Relaxed structures from a DFT study of the gas-phase reaction WF6 + Si(OCH3)(OSiH3)3 → W(OSi(OSiH3)3)F5 + CH3F; second reactant: a molecular model of a methoxy group, surface modeled: silica

They can include metastable forms and fragments. Learned potentials proposed many of the starting structures.

A free molecule (5 F, 9 H, 4 O, 4 Si and 1 W atoms, singlet), relaxed in ωB97X-D3(BJ):
23
pbc="F F F"
W 2.13 0.653 1.369
F 1.655 1.223 3.054
F 2.807 -0.895 2.104
F 2.7 0.109 -0.313
F 1.547 2.263 0.658
F 3.792 1.452 1.563
O 0.498 -0.09 1.041
Si -0.718 -0.355 -0.072
O -0.119 -1.344 -1.181
Si 1.037 -2.496 -1.437
H 1.786 -2.729 -0.178
H 1.946 -2.027 -2.507
H 0.356 -3.743 -1.858
O -1.111 1.074 -0.694
Si -0.525 2.108 -1.848
H -0.569 3.482 -1.305
H 0.863 1.721 -2.198
H -1.393 2.005 -3.047
O -1.96 -0.995 0.714
Si -3.373 -0.464 1.386
H -4.325 -0.094 0.311
H -3.101 0.715 2.245
H -3.923 -1.574 2.196
